Relaxed point defects in Ho3CoO6 (Cmc21)

Each is one defect in a periodic cell, named by the atoms that it adds and removes. Nearby atoms may have rearranged, and its site needn't be the most stable one. Unless it was free, the lattice is the bulk crystal's, which may come from another functional.

One interstitial O atom (Co6Ho18O37, net moment 24 μB), relaxed in r2SCAN+U with the lattice free:
61
Lattice="-4.3952 -5.4767 -5.4127 -8.7878 0.0336 -10.8616 -0.0004 -10.9335 -16.2578" pbc="T T T"
O -11.802 -13.786 -28.387
Co -8.772 -14.342 -26.754
Ho -11.402 -12.114 -26.782
O -10.135 -13.525 -25.647
O -10.171 -10.715 -25.608
Ho -8.769 -12.035 -24.405
Ho -7.024 -15.168 -24.162
O -5.75 -13.813 -22.975
O -10.199 -11.107 -22.903
O -7.367 -11.088 -22.912
Ho -8.793 -9.819 -21.674
Ho -6.121 -12.116 -21.44
O -4.388 -10.531 -20.674
O -4.397 -13.322 -20.44
O -8.787 -7.831 -20.35
O -7.384 -10.743 -20.202
O -11.836 -8.07 -20.243
Ho -6.145 -9.714 -18.727
Co -4.364 -13.239 -18.649
Co -8.813 -7.49 -18.558
O -4.384 -11.268 -18.431
O -4.381 -8.539 -17.649
O -8.791 -5.914 -17.599
O -1.437 -11.133 -17.478
O -10.187 -8.357 -17.542
O -7.421 -8.353 -17.544
O -4.404 -11.136 -16.974
Ho -7.054 -6.663 -16.015
Ho -10.506 -6.633 -16.012
Co -4.373 -8.97 -15.853
Co -8.838 -3.415 -15.866
O -8.787 -7.854 -14.969
O -8.825 -5.022 -14.96
O -5.763 -8.069 -14.84
O -2.995 -8.059 -14.83
O -11.773 -5.259 -14.784
O -5.806 -5.278 -14.787
O -4.372 -10.47 -14.716
Ho -4.384 -6.598 -13.584
Ho -2.688 -9.778 -13.265
Ho -10.478 -4.307 -13.31
Ho -7.075 -4.292 -13.306
O -8.769 -5.894 -12.353
O -8.801 -3.054 -12.28
O -4.378 -8.568 -12.202
O -1.349 -8.341 -12.116
O -5.798 -5.66 -12.084
O -2.966 -5.674 -12.072
Ho -4.391 -4.358 -10.878
Ho -7.07 -6.639 -10.608
Ho -1.794 -6.7 -10.527
O -5.802 -5.282 -9.37
O -7.403 -2.564 -9.422
O -3.001 -5.289 -9.344
Ho -4.421 -6.599 -8.14
Ho -1.717 -4.292 -7.869
Co -4.366 -2.044 -7.768
O -3.005 -2.884 -6.707
O -2.986 -5.677 -6.642
Ho -4.39 -4.374 -5.455
O -1.42 -2.594 -3.975
